Relaxed surfaces of Mo2Re2H3 (P3m1)

Miller indices refer to the conventional cell with roughly a = 2.9 Å, c = 9.5 Å. A slab's termination, or an adsorbate's site, needn't be the most stable one. Unless it was free, the lattice is the bulk crystal's, which may come from another functional.

A (0001) slab (6 H, 4 Mo and 4 Re atoms), relaxed in r2SCAN with the first 7 atoms held:
14
Lattice="2.8807 0 0 -1.4404 2.4948 0 0 0 32.462" pbc="T T F"
Re 1.44 0.832 12.65
Mo 0 1.663 14.767
H 1.44 0.832 15.689
H 0 1.663 16.773
Mo 1.44 0.832 17.678
H 0 0 18.83
Re 0 1.663 19.906
H 0 1.663 7.18
Mo 1.44 0.832 8.199
H 0 0 9.298
Re 0 1.663 10.417
Re 1.44 0.832 22.131
Mo 0 1.663 24.236
H 1.44 0.832 25.263
